Relaxed structures from a DFT study of these cases:
- dimethylbis(methylcyclopentadienyl)hafnium adsorbed on a full inhibitor layer of acetic acid (bound by AcOH + OH* → C2H3O2* + H2O; 6.7 per nm²) on amorphous HfO2 with 6.7 OH per nm²
- the reaction [C2H3O2]* + Hf(MeCp)2Me2 → Me* + [C2H3O2]Hf(MeCp)2Me* (Hf(MeCp)2Me2 = dimethylbis(methylcyclopentadienyl)hafnium) at a full inhibitor layer of acetic acid (bound by AcOH + OH* → C2H3O2* + H2O; 6.7 per nm²) on amorphous HfO2 with 6.7 OH per nm²
- dimethylbis(methylcyclopentadienyl)hafnium adsorbed on a full inhibitor layer of acetic acid (bound by AcOH + OH* → C2H3O2* + H2O; 6.7 per nm²), less one molecule per cell, on amorphous HfO2 with 6.7 OH per nm²
- the reaction O-H* + Hf(MeCp)2Me2 → O-Hf(MeCp)2Me* + CH4 (Hf(MeCp)2Me2 = dimethylbis(methylcyclopentadienyl)hafnium) at a full inhibitor layer of acetic acid (bound by AcOH + OH* → C2H3O2* + H2O; 6.7 per nm²), less one molecule per cell, on amorphous HfO2 with 6.7 OH per nm²
- the reaction [C2H3O2]* + Hf(MeCp)2Me2 → Me* + [C2H3O2]Hf(MeCp)2Me* (Hf(MeCp)2Me2 = dimethylbis(methylcyclopentadienyl)hafnium) at a full inhibitor layer of acetic acid (bound by AcOH + OH* → C2H3O2* + H2O; 6.7 per nm²), less one molecule per cell, on amorphous HfO2 with 6.7 OH per nm²
- the reaction O-H* + Hf(MeCp)2Me2 → O-Hf(MeCp)Me2* + MeCpH (Hf(MeCp)2Me2 = dimethylbis(methylcyclopentadienyl)hafnium) at a full inhibitor layer of acetic acid (bound by AcOH + OH* → C2H3O2* + H2O; 6.7 per nm²), less one molecule per cell, on amorphous HfO2 with 6.7 OH per nm²

They can include metastable forms and reference structures, such as a clean host or a free molecule. Learned potentials proposed many of the starting structures, and made any amorphous part.

A slab (C30H50Hf29O71), relaxed in r2SCAN+rVV10 with the first 49 atoms held:
180
Lattice="11.0452 0 0 -0.3012 10.8186 0 0 0 32.5" pbc="T T F"
H 3.936 6.808 6
O 4.147 7.473 6.655
H 0.503 1.544 7.021
H 2.618 3.776 7.005
O 1.034 0.885 7.479
O 1.971 3.436 7.627
H 6.892 8.544 7.691
O 1.544 9.102 7.869
O 9.528 8.735 8.066
Hf 3.057 7.979 8.209
H 4.377 10.627 8.22
O 2.018 6.307 8.3
O 4.565 9.685 8.312
O 6.901 8.257 8.61
Hf -0.088 9.996 8.559
O 10.165 4.413 8.75
Hf 2.333 1.742 8.914
O 4.261 1.958 8.916
Hf 1.026 4.792 8.981
H 6.879 6.044 8.958
O 9.872 0.572 9.287
O 6.962 5.309 9.578
O 7.571 2.533 9.751
Hf 8.725 8.243 9.782
O 1.72 0.124 9.932
Hf 5.617 9.168 10.042
O 1.548 3.061 10.13
Hf 8.717 4.309 10.109
O 3.958 7.954 10.117
Hf 5.618 2.347 10.356
O 9.403 6.454 10.389
O 10.53 9.066 10.431
O 5.564 0.263 10.567
Hf 8.797 1.012 10.78
O 7.66 9.826 10.836
O 0.983 5.385 10.872
O 5.046 4.194 10.951
O 6.887 7.56 10.973
O 9.74 2.813 11.216
Hf 6.206 5.764 11.69
O 1.466 8.172 11.661
Hf 0.733 10.249 11.7
Hf -0.152 6.857 11.828
Hf 0.517 3.438 11.92
O 7.726 4.499 11.956
O 4.279 2.079 12.061
O 6.846 1.814 12.203
Hf 3.387 7.977 12.179
O 5.192 9.052 12.168
O 9.962 0.177 12.227
O 0.999 1.475 12.306
O 4.18 6.105 12.338
O 10.279 5.024 12.529
O 2.823 10.169 12.592
Hf 5.177 0.302 12.695
Hf 4.014 4.009 12.691
O 9.399 8.09 12.781
Hf 7.403 8.697 12.754
O 2.125 3.838 13.278
O 6.758 6.848 13.447
O 6.675 10.456 13.509
Hf 7.369 3.123 13.643
O 0.412 9.876 13.674
O 5.612 4.095 13.756
Hf 10.746 1.074 13.937
O 0.421 6.839 13.907
O 10.95 3.119 14.16
O 3.016 8.017 14.221
O 8.784 1.727 14.26
Hf 10.189 5.101 14.49
Hf 2.197 10.083 14.636
O 4.307 0.313 14.691
O 8.206 4.695 14.732
O 7.955 8.755 14.849
Hf 10.164 8.605 14.865
O 1.571 1.154 15.015
Hf 7.941 0.106 15.212
O 6.497 1.786 15.2
Hf 1.808 3.279 15.271
O 9.644 10.562 15.276
Hf 7.431 6.705 15.358
Hf 1.889 6.753 15.416
O 9.433 6.753 15.399
O 3.182 5.061 15.483
O 0.715 4.997 15.703
O 1.103 8.71 15.764
O 5.669 7.84 16.021
Hf 4.983 1.296 16.342
O 3.578 2.706 16.258
O 5.831 10.041 16.25
O 6.302 5.314 16.565
C 5.593 8.869 16.725
H 8.521 3.127 16.769
C 6.724 4.216 17.048
O 9.69 8.703 17.079
O 0.7 2.817 17.19
O 8.177 0.631 17.298
O 5.824 3.361 17.29
H 8.752 4.812 17.328
C 8.131 3.923 17.406
Hf 3.99 4.567 17.368
O 2.923 6.818 17.388
O 7.931 7.351 17.411
O 3.12 10.792 17.378
H 0.828 0.404 17.493
O 0.744 6.896 17.578
H 0.762 9.512 17.591
C 8.922 8.042 17.808
O 1.976 4.413 18.033
C 0.927 3.708 18.051
C 1.847 6.908 18.129
O 6.168 0.999 18.204
C 5.265 8.741 18.177
C 0.912 10.441 18.153
C 7.421 0.869 18.281
H 4.45 8.033 18.302
H 8.12 3.587 18.439
C 2.36 10.629 18.372
H 6.147 8.273 18.625
H 5.056 9.698 18.64
H 10.488 4.968 18.819
O 4.861 5.683 18.89
H 3.38 2.201 19.073
C -0.073 4.033 19.116
H 0.357 10.398 19.083
C 3.91 3.149 19.199
H 10.223 3.254 19.218
C 9.136 8.077 19.302
H 9.164 0.995 19.508
H 10.15 8.395 19.534
C 8.083 1.015 19.624
H 4.913 2.946 19.579
C 2.014 7.06 19.598
O 2.833 10.581 19.575
H 8.92 7.098 19.73
H 8.429 8.789 19.74
H 0.987 1.699 19.837
O 6.803 4.999 19.766
C 5.753 5.623 19.831
H 2.445 8.043 19.797
H 3.372 3.723 19.962
H 2.721 6.317 19.966
H 7.762 1.943 20.1
H 0.429 4.213 20.066
H 1.056 6.976 20.103
H 7.769 0.201 20.281
H 5.49 1.158 20.336
H 4.841 7.306 20.826
C 1.026 1.501 20.896
C 5.381 6.395 21.079
H 5.382 9.417 21.075
H 10.631 10.417 21.11
C 5.298 0.774 21.325
Hf 2.948 0.119 21.615
C 0.459 0.396 21.56
H 2.277 3.177 21.655
H 4.704 5.773 21.675
H 6.264 6.615 21.676
C 5.067 10.234 21.709
C 1.73 2.269 21.855
H 1.094 8.588 21.908
H 2.795 8.118 22.023
C 2.068 8.882 22.31
C 4.797 1.509 22.418
H 4.625 2.575 22.427
C 0.803 0.489 22.931
C 1.565 1.66 23.127
C 4.644 10.12 23.057
H 4.535 7.992 23.351
H 1.98 8.838 23.4
C 4.567 0.595 23.483
H 0.218 10.606 23.701
C 4.722 8.905 23.915
H 5.724 8.825 24.345
C 1.972 2.249 24.437
H 2.908 2.805 24.362
H 4.212 0.838 24.472
H 4.011 8.95 24.741
H 1.205 2.95 24.776
H 2.083 1.486 25.208

A slab (C30H50Hf29O71), relaxed in r2SCAN+rVV10 with the first 49 atoms held:
180
Lattice="11.0452 0 0 -0.3012 10.8186 0 0 0 32.5" pbc="T T F"
H 3.936 6.808 6
O 4.147 7.473 6.655
H 0.503 1.544 7.021
H 2.618 3.776 7.005
O 1.034 0.885 7.479
O 1.971 3.436 7.627
H 6.892 8.544 7.691
O 1.544 9.102 7.869
O 9.528 8.735 8.066
Hf 3.057 7.979 8.209
H 4.377 10.627 8.22
O 2.018 6.307 8.3
O 4.565 9.685 8.312
O 6.901 8.257 8.61
Hf -0.088 9.996 8.559
O 10.165 4.413 8.75
Hf 2.333 1.742 8.914
O 4.261 1.958 8.916
Hf 1.026 4.792 8.981
H 6.879 6.044 8.958
O 9.872 0.572 9.287
O 6.962 5.309 9.578
O 7.571 2.533 9.751
Hf 8.725 8.243 9.782
O 1.72 0.124 9.932
Hf 5.617 9.168 10.042
O 1.548 3.061 10.13
Hf 8.717 4.309 10.109
O 3.958 7.954 10.117
Hf 5.618 2.347 10.356
O 9.403 6.454 10.389
O 10.53 9.066 10.431
O 5.564 0.263 10.567
Hf 8.797 1.012 10.78
O 7.66 9.826 10.836
O 0.983 5.385 10.872
O 5.046 4.194 10.951
O 6.887 7.56 10.973
O 9.74 2.813 11.216
Hf 6.206 5.764 11.69
O 1.466 8.172 11.661
Hf 0.733 10.249 11.7
Hf -0.152 6.857 11.828
Hf 0.517 3.438 11.92
O 7.726 4.499 11.956
O 4.279 2.079 12.061
O 6.846 1.814 12.203
Hf 3.387 7.977 12.179
O 5.192 9.052 12.168
O 9.961 0.178 12.228
O 0.997 1.476 12.308
O 4.181 6.105 12.339
O 10.279 5.024 12.53
O 2.821 10.17 12.59
Hf 5.177 0.302 12.694
Hf 4.014 4.009 12.694
O 9.4 8.09 12.783
Hf 7.403 8.697 12.754
O 2.123 3.839 13.276
O 6.76 6.846 13.446
O 6.677 10.455 13.508
Hf 7.369 3.121 13.643
O 0.41 9.88 13.673
O 5.614 4.096 13.757
Hf 10.746 1.075 13.94
O 0.429 6.836 13.907
O 10.95 3.121 14.168
O 3.016 8.023 14.222
O 8.784 1.727 14.263
Hf 10.192 5.1 14.49
Hf 2.195 10.082 14.635
O 4.305 0.309 14.685
O 8.207 4.692 14.736
Hf 10.164 8.605 14.86
O 7.954 8.751 14.851
O 1.57 1.16 15.019
Hf 7.94 0.105 15.212
O 6.493 1.78 15.195
Hf 1.809 3.285 15.272
O 9.643 10.561 15.278
Hf 7.433 6.698 15.354
Hf 1.894 6.753 15.424
O 9.435 6.752 15.395
O 3.177 5.055 15.475
O 0.711 5.005 15.714
O 1.098 8.715 15.757
O 5.682 7.834 16.026
O 3.595 2.712 16.239
O 5.823 10.034 16.243
Hf 4.981 1.286 16.333
O 6.291 5.304 16.559
C 5.619 8.861 16.732
H 8.546 3.128 16.853
C 6.736 4.214 17.046
O 9.688 8.691 17.075
O 0.74 2.846 17.22
O 8.166 0.639 17.299
O 5.857 3.342 17.291
H 8.761 4.85 17.295
C 8.145 3.965 17.428
Hf 4.019 4.558 17.353
O 3.048 6.834 17.361
O 7.941 7.324 17.421
O 3.083 10.795 17.358
H 0.785 0.433 17.509
O 0.876 6.94 17.579
H 0.734 9.538 17.552
C 8.925 8.028 17.809
O 2.007 4.463 18.038
C 0.959 3.758 18.062
C 1.99 6.952 18.116
C 0.876 10.45 18.142
O 6.148 0.968 18.199
C 5.359 8.75 18.2
C 7.404 0.877 18.279
H 4.937 7.778 18.433
C 2.323 10.642 18.355
H 8.12 3.702 18.484
H 4.752 9.572 18.566
H 6.342 8.82 18.679
H 10.53 5.045 18.804
O 4.912 5.614 18.927
H 3.232 2.229 18.989
C 3.873 3.1 19.143
C -0.048 4.105 19.113
H 0.327 10.373 19.074
H 10.236 3.337 19.216
C 9.154 8.098 19.301
H 9.142 1.081 19.502
H 4.852 2.774 19.491
H 10.226 8.095 19.501
C 8.06 1.076 19.617
C 2.172 7.122 19.578
O 2.801 10.6 19.557
H 8.746 9.044 19.67
H 0.923 1.712 19.814
H 8.656 7.273 19.81
H 2.677 8.072 19.762
H 3.416 3.7 19.939
O 6.704 4.727 19.941
C 5.73 5.466 19.926
H 2.823 6.333 19.953
H 7.713 2.012 20.062
H 0.447 4.285 20.067
H 1.213 7.109 20.089
H 7.765 0.275 20.299
H 5.49 1.049 20.282
H 4.998 7.279 20.839
C 0.97 1.512 20.873
C 5.371 6.301 21.14
H 10.527 10.456 21.087
H 5.325 9.368 21.21
C 5.28 0.742 21.294
C 0.382 0.416 21.538
Hf 2.914 0.15 21.595
H 2.265 3.155 21.624
H 4.559 5.799 21.676
C 1.696 2.262 21.826
H 6.225 6.396 21.809
C 5.017 10.235 21.776
H 1.115 8.594 21.864
H 2.83 8.179 21.995
C 4.776 1.565 22.322
H 4.627 2.632 22.251
C 2.073 8.911 22.289
C 0.711 0.489 22.915
C 1.533 1.626 23.084
C 4.577 10.227 23.125
C 4.521 0.736 23.45
H 1.976 8.841 23.376
H 4.444 8.125 23.551
H 10.718 9.425 23.637
H 1.94 1.969 24.023
C -0.123 10.433 23.998
C 4.621 9.07 24.063
H 10.285 0.028 24.378
H 4.159 1.062 24.414
H 5.611 9.013 24.527
H 0.571 10.362 24.837
H 3.887 9.17 24.864

A slab (C28H48Hf29O70), relaxed in r2SCAN+rVV10 with the first 49 atoms held:
175
Lattice="11.0452 0 0 -0.3012 10.8186 0 0 0 32.5" pbc="T T F"
H 3.936 6.808 6
O 4.147 7.473 6.655
H 0.503 1.544 7.021
H 2.618 3.776 7.005
O 1.034 0.885 7.479
O 1.971 3.436 7.627
H 6.892 8.544 7.691
O 1.544 9.102 7.869
O 9.528 8.735 8.066
Hf 3.057 7.979 8.209
H 4.377 10.627 8.22
O 2.018 6.307 8.3
O 4.565 9.685 8.312
O 6.901 8.257 8.61
Hf -0.088 9.996 8.559
O 10.165 4.413 8.75
Hf 2.333 1.742 8.914
O 4.261 1.958 8.916
Hf 1.026 4.792 8.981
H 6.879 6.044 8.958
O 9.872 0.572 9.287
O 6.962 5.309 9.578
O 7.571 2.533 9.751
Hf 8.725 8.243 9.782
O 1.72 0.124 9.932
Hf 5.617 9.168 10.042
O 1.548 3.061 10.13
Hf 8.717 4.309 10.109
O 3.958 7.954 10.117
Hf 5.618 2.347 10.356
O 9.403 6.454 10.389
O 10.53 9.066 10.431
O 5.564 0.263 10.567
Hf 8.797 1.012 10.78
O 7.66 9.826 10.836
O 0.983 5.385 10.872
O 5.046 4.194 10.951
O 6.887 7.56 10.973
O 9.74 2.813 11.216
Hf 6.206 5.764 11.69
O 1.466 8.172 11.661
Hf 0.733 10.249 11.7
Hf -0.152 6.857 11.828
Hf 0.517 3.438 11.92
O 7.726 4.499 11.956
O 4.279 2.079 12.061
O 6.846 1.814 12.203
Hf 3.387 7.977 12.179
O 5.192 9.052 12.168
O 9.977 0.178 12.213
O 1.002 1.498 12.332
O 4.169 6.111 12.333
O 2.799 10.159 12.543
O 10.299 5.013 12.573
Hf 5.203 0.305 12.661
Hf 4.01 3.999 12.674
O 9.393 8.093 12.785
Hf 7.389 8.679 12.782
O 2.138 3.882 13.341
O 6.755 6.825 13.472
O 6.68 10.454 13.508
Hf 7.346 3.119 13.693
O 5.604 4.14 13.73
O 0.4 9.898 13.684
Hf 10.717 1.051 13.932
O 0.428 6.823 13.901
O 8.774 1.706 14.219
O 10.957 3.098 14.229
O 3.005 8.104 14.231
O 4.294 0.377 14.525
Hf 10.232 5.084 14.543
Hf 2.21 10.041 14.623
O 8.256 4.632 14.795
Hf 10.115 8.601 14.86
O 7.926 8.744 14.872
O 1.556 1.169 15.05
Hf 7.928 0.119 15.218
O 6.469 1.818 15.222
Hf 1.772 3.169 15.269
O 9.627 10.56 15.296
Hf 7.402 6.603 15.396
O 9.418 6.729 15.385
Hf 1.851 6.849 15.403
O 3.392 5.537 15.498
O 0.817 5.008 15.755
O 0.983 8.677 15.758
O 3.788 2.902 16.041
O 5.674 7.888 16.101
O 5.813 10.097 16.244
Hf 4.894 1.206 16.252
O 6.225 5.199 16.499
O 3.028 10.364 16.67
C 5.684 8.921 16.783
Hf 4.303 4.715 16.989
O 9.686 8.62 17.12
H 6.843 4.754 17.174
O 8.2 0.702 17.262
O 1.073 2.816 17.269
O 7.921 7.256 17.416
H 0.712 0.125 17.468
O 1.93 7.064 17.585
C 2.791 0.14 17.704
C 8.917 7.936 17.829
O 6.202 1.37 18.002
C 1.366 3.694 18.137
H 1.041 9.446 18.087
O 3.457 1.064 18.204
C 7.431 1.127 18.167
O 2.488 4.266 18.175
O 3.966 6.417 18.208
C 1.148 10.528 18.164
C 5.585 8.911 18.278
O 7.477 4.241 18.519
H 10.672 4.77 18.543
C 2.818 6.9 18.458
H 4.694 9.458 18.597
H 5.575 7.9 18.664
H 6.438 9.465 18.676
O 5.277 3.968 18.763
C 0.298 4.105 19.098
H 1.235 0.088 19.161
C 6.466 4.13 19.232
C 9.169 7.885 19.315
H 8.69 2.212 19.45
H 10.758 3.24 19.405
C 8.055 1.327 19.514
H 9.522 6.881 19.563
H 9.917 8.619 19.609
H 8.69 0.471 19.747
C 2.529 7.27 19.877
H 8.24 8.039 19.864
H 0.706 4.623 19.962
H 1.572 7.778 19.972
H 2.103 1.773 20.1
H 5.002 1.267 20.248
H 7.309 1.472 20.288
H 3.336 7.89 20.273
H 2.519 6.345 20.461
H 2.687 10.372 20.606
H 3.8 3.71 20.657
C 6.581 4.215 20.731
C 2.08 2.357 21.007
H 7.622 4.243 21.043
C 4.862 0.642 21.119
H 6.08 5.13 21.06
H 6.059 3.384 21.206
C 3.001 3.388 21.31
C 3.49 10.55 21.304
H 0.187 0.369 21.628
H 10.164 1.77 21.649
C -0.013 1.315 22.137
C 1.163 2.236 22.075
C 5.681 0.567 22.272
H 6.571 1.15 22.466
C 2.65 3.919 22.573
C 3.661 9.921 22.56
Hf 3.455 1.562 22.93
C 1.528 3.203 23.048
H 3.002 9.188 23.001
H 3.166 4.707 23.098
H 10.754 1.093 23.167
C 4.832 10.433 23.165
H 5.467 3.473 23.688
H 1.034 3.348 23.998
C 4.843 2.755 24.231
H 6.171 9.238 24.324
H 1.223 10.708 24.251
C 5.408 10.006 24.473
C 2.293 0.593 24.591
H 5.518 2.12 24.812
H 4.25 3.337 24.946
H 6.182 0.019 24.997
H 4.643 9.584 25.125
H 2.969 0.023 25.238
H 1.79 1.335 25.219

A slab (C28H48Hf29O70), relaxed in r2SCAN+rVV10 with the first 49 atoms held:
175
Lattice="11.0452 0 0 -0.3012 10.8186 0 0 0 32.5" pbc="T T F"
H 3.936 6.808 6
O 4.147 7.473 6.655
H 0.503 1.544 7.021
H 2.618 3.776 7.005
O 1.034 0.885 7.479
O 1.971 3.436 7.627
H 6.892 8.544 7.691
O 1.544 9.102 7.869
O 9.528 8.735 8.066
Hf 3.057 7.979 8.209
H 4.377 10.627 8.22
O 2.018 6.307 8.3
O 4.565 9.685 8.312
O 6.901 8.257 8.61
Hf -0.088 9.996 8.559
O 10.165 4.413 8.75
Hf 2.333 1.742 8.914
O 4.261 1.958 8.916
Hf 1.026 4.792 8.981
H 6.879 6.044 8.958
O 9.872 0.572 9.287
O 6.962 5.309 9.578
O 7.571 2.533 9.751
Hf 8.725 8.243 9.782
O 1.72 0.124 9.932
Hf 5.617 9.168 10.042
O 1.548 3.061 10.13
Hf 8.717 4.309 10.109
O 3.958 7.954 10.117
Hf 5.618 2.347 10.356
O 9.403 6.454 10.389
O 10.53 9.066 10.431
O 5.564 0.263 10.567
Hf 8.797 1.012 10.78
O 7.66 9.826 10.836
O 0.983 5.385 10.872
O 5.046 4.194 10.951
O 6.887 7.56 10.973
O 9.74 2.813 11.216
Hf 6.206 5.764 11.69
O 1.466 8.172 11.661
Hf 0.733 10.249 11.7
Hf -0.152 6.857 11.828
Hf 0.517 3.438 11.92
O 7.726 4.499 11.956
O 4.279 2.079 12.061
O 6.846 1.814 12.203
Hf 3.387 7.977 12.179
O 5.192 9.052 12.168
O 9.976 0.178 12.214
O 1.001 1.497 12.332
O 4.17 6.111 12.334
O 2.8 10.159 12.545
O 10.299 5.013 12.572
Hf 5.201 0.304 12.661
Hf 4.009 3.999 12.675
O 9.393 8.092 12.784
Hf 7.389 8.68 12.781
O 2.135 3.877 13.338
O 6.757 6.824 13.469
O 6.68 10.456 13.508
Hf 7.346 3.117 13.694
O 5.603 4.132 13.733
O 0.401 9.898 13.685
Hf 10.717 1.051 13.933
O 0.43 6.823 13.898
O 8.773 1.706 14.22
O 10.957 3.098 14.229
O 3.008 8.104 14.231
O 4.297 0.377 14.528
Hf 10.233 5.083 14.541
Hf 2.21 10.045 14.625
O 8.258 4.63 14.791
Hf 10.117 8.601 14.86
O 7.925 8.743 14.871
O 1.554 1.169 15.051
Hf 7.927 0.119 15.22
O 6.474 1.817 15.241
Hf 1.772 3.171 15.269
O 9.626 10.558 15.295
Hf 7.407 6.605 15.39
O 9.42 6.729 15.383
Hf 1.855 6.849 15.396
O 3.385 5.516 15.473
O 0.816 5.011 15.755
O 0.984 8.674 15.758
O 3.783 2.888 16.032
O 5.672 7.872 16.09
O 5.808 10.08 16.228
Hf 4.894 1.199 16.263
O 6.231 5.189 16.475
O 3.03 10.364 16.672
C 5.681 8.908 16.769
Hf 4.304 4.701 16.966
H 6.854 4.687 17.089
O 9.683 8.623 17.113
O 8.199 0.679 17.273
O 1.057 2.823 17.27
O 7.92 7.257 17.417
H 0.707 0.141 17.514
O 1.972 7.073 17.576
C 2.789 0.13 17.711
C 8.9 7.961 17.828
O 6.19 1.303 18.024
H 1.038 9.42 18.026
C 1.36 3.714 18.121
O 2.49 4.271 18.148
O 3.445 1.057 18.215
C 7.423 1.078 18.184
O 3.998 6.396 18.2
C 1.152 10.494 18.169
C 5.585 8.899 18.265
O 7.502 4.116 18.462
H 10.775 4.939 18.519
C 2.855 6.892 18.45
H 4.704 9.459 18.588
O 5.295 3.899 18.688
H 5.567 7.888 18.651
H 6.449 9.439 18.657
C 0.3 4.178 19.066
C 6.481 4.089 19.162
H 0.955 10.807 19.192
H 10.655 3.372 19.308
C 9.129 7.974 19.319
C 8.026 1.21 19.549
H 9.029 1.625 19.46
H 9.73 7.096 19.575
H 9.68 8.866 19.614
C 2.568 7.257 19.871
H 8.187 7.895 19.862
H 8.116 0.207 19.979
H 0.724 4.617 19.965
H 1.62 7.782 19.967
H 1.813 1.67 20.142
H 7.415 1.815 20.21
H 3.384 7.86 20.274
H 5.22 1.179 20.424
H 3.844 3.338 20.44
H 2.542 6.328 20.448
H 2.8 10.394 20.453
C 6.559 4.328 20.648
H 6.119 5.308 20.853
C 1.961 2.303 21.002
H 7.591 4.319 20.992
C 3.054 3.193 21.162
H 5.961 3.596 21.193
C 4.935 0.552 21.257
C 3.506 10.505 21.261
H 10.776 0.816 21.756
H 10.013 2.403 21.851
C 1.089 2.442 22.107
C 10.808 1.778 22.273
C 2.865 3.878 22.383
C 5.609 0.404 22.497
H 7.034 2.025 22.508
C 3.475 9.832 22.501
H 7.746 0.415 22.564
H 3.535 4.606 22.816
H 2.725 9.128 22.828
C 6.904 1.021 22.913
Hf 3.309 1.456 22.913
C 1.668 3.405 22.97
H 10.568 1.607 23.323
C 4.571 10.288 23.264
H 1.27 3.704 23.929
H 0.849 10.613 23.865
H 6.974 1.09 23.999
H 5.332 3.14 24.105
C 1.889 0.456 24.331
H 4.805 9.994 24.277
C 4.518 2.509 24.479
H 1.331 1.197 24.914
H 2.156 10.658 25.038
H 3.861 3.161 25.066
H 4.967 1.786 25.17

A slab (C28H48Hf29O70), relaxed in r2SCAN+rVV10 with the first 49 atoms held:
175
Lattice="11.0452 0 0 -0.3012 10.8186 0 0 0 32.5" pbc="T T F"
H 3.936 6.808 6
O 4.147 7.473 6.655
H 0.503 1.544 7.021
H 2.618 3.776 7.005
O 1.034 0.885 7.479
O 1.971 3.436 7.627
H 6.892 8.544 7.691
O 1.544 9.102 7.869
O 9.528 8.735 8.066
Hf 3.057 7.979 8.209
H 4.377 10.627 8.22
O 2.018 6.307 8.3
O 4.565 9.685 8.312
O 6.901 8.257 8.61
Hf -0.088 9.996 8.559
O 10.165 4.413 8.75
Hf 2.333 1.742 8.914
O 4.261 1.958 8.916
Hf 1.026 4.792 8.981
H 6.879 6.044 8.958
O 9.872 0.572 9.287
O 6.962 5.309 9.578
O 7.571 2.533 9.751
Hf 8.725 8.243 9.782
O 1.72 0.124 9.932
Hf 5.617 9.168 10.042
O 1.548 3.061 10.13
Hf 8.717 4.309 10.109
O 3.958 7.954 10.117
Hf 5.618 2.347 10.356
O 9.403 6.454 10.389
O 10.53 9.066 10.431
O 5.564 0.263 10.567
Hf 8.797 1.012 10.78
O 7.66 9.826 10.836
O 0.983 5.385 10.872
O 5.046 4.194 10.951
O 6.887 7.56 10.973
O 9.74 2.813 11.216
Hf 6.206 5.764 11.69
O 1.466 8.172 11.661
Hf 0.733 10.249 11.7
Hf -0.152 6.857 11.828
Hf 0.517 3.438 11.92
O 7.726 4.499 11.956
O 4.279 2.079 12.061
O 6.846 1.814 12.203
Hf 3.387 7.977 12.179
O 5.192 9.052 12.168
O 9.977 0.178 12.214
O 1.001 1.497 12.329
O 4.173 6.11 12.335
O 2.801 10.159 12.548
O 10.298 5.014 12.571
Hf 5.201 0.304 12.662
Hf 4.01 4 12.676
O 9.393 8.094 12.783
Hf 7.389 8.68 12.781
O 2.134 3.879 13.33
O 6.756 6.823 13.471
O 6.681 10.455 13.508
Hf 7.344 3.113 13.696
O 5.6 4.126 13.741
O 0.403 9.898 13.684
Hf 10.722 1.052 13.933
O 0.427 6.823 13.898
O 8.775 1.706 14.221
O -0.086 3.099 14.225
O 3.009 8.098 14.232
O 4.304 0.371 14.533
Hf 10.225 5.08 14.539
Hf 2.211 10.048 14.627
O 8.252 4.629 14.795
Hf 10.116 8.601 14.859
O 7.926 8.745 14.87
O 1.562 1.174 15.042
Hf 7.931 0.117 15.219
O 6.475 1.813 15.239
Hf 1.777 3.184 15.265
O 9.63 10.558 15.296
Hf 7.402 6.603 15.394
O 9.416 6.729 15.38
Hf 1.849 6.846 15.391
O 3.359 5.482 15.462
O 0.803 5.009 15.756
O 0.985 8.674 15.755
O 3.786 2.878 16.044
O 5.67 7.878 16.085
O 5.818 10.083 16.246
Hf 4.901 1.195 16.267
O 6.225 5.199 16.498
O 3.029 10.368 16.674
C 5.682 8.906 16.775
Hf 4.298 4.697 16.964
O 9.691 8.613 17.119
H 6.834 4.751 17.173
O 8.211 0.681 17.268
O 1.057 2.812 17.259
O 7.918 7.26 17.412
H 0.708 0.147 17.505
O 1.945 7.062 17.573
C 2.789 0.129 17.717
C 8.913 7.939 17.828
O 6.21 1.316 18.029
H 1.029 9.424 18.023
C 1.351 3.699 18.116
O 2.475 4.272 18.144
O 3.448 1.049 18.229
C 7.44 1.068 18.187
O 3.979 6.399 18.179
C 1.147 10.498 18.165
C 5.573 8.884 18.27
C 2.831 6.877 18.443
O 7.447 4.214 18.545
H 10.75 4.898 18.528
H 4.658 9.396 18.582
O 5.248 3.889 18.706
H 5.594 7.872 18.651
H 6.399 9.466 18.682
C 0.286 4.14 19.066
C 6.418 4.066 19.22
H 0.944 10.814 19.186
H 10.657 3.318 19.301
C 9.144 7.908 19.318
C 8.054 1.222 19.546
H 8.477 2.228 19.6
H 9.4 6.886 19.607
H 9.946 8.586 19.603
H 8.864 0.504 19.666
H 8.224 8.162 19.847
C 2.544 7.21 19.87
H 0.703 4.578 19.97
H 1.59 7.723 19.979
H 4.976 1.112 20.246
H 1.73 1.621 20.237
H 7.312 1.109 20.332
H 3.355 7.811 20.285
H 3.761 3.325 20.368
H 2.524 6.268 20.427
H 2.624 10.271 20.641
C 6.473 4.105 20.724
C 4.811 0.526 21.139
C 1.916 2.292 21.06
C 3.005 3.199 21.13
H 6.038 3.196 21.143
H 7.494 4.234 21.075
H 5.855 4.936 21.073
C 3.42 10.461 21.344
H 10.819 0.78 22.033
H 10.025 2.353 22.032
C 1.104 2.46 22.206
C 5.615 0.477 22.303
C 2.871 3.926 22.334
H 6.511 1.051 22.492
C 10.847 1.779 22.472
C 3.565 9.873 22.623
H 3.555 4.674 22.705
Hf 3.389 1.529 22.902
C 1.715 3.46 23.002
H 2.887 9.167 23.08
C 4.739 10.384 23.222
H 10.651 1.686 23.54
H 5.517 3.254 23.775
H 1.363 3.79 23.968
H 1.02 10.763 24.111
C 4.75 2.657 24.283
C 2.102 0.613 24.491
H 5.79 9.023 24.491
C 5.3 9.999 24.551
H 4.169 3.352 24.899
H 6.045 10.72 24.889
H 5.276 1.977 24.962
H 1.599 1.388 25.08
H 2.71 0.02 25.183
H 4.526 9.927 25.316
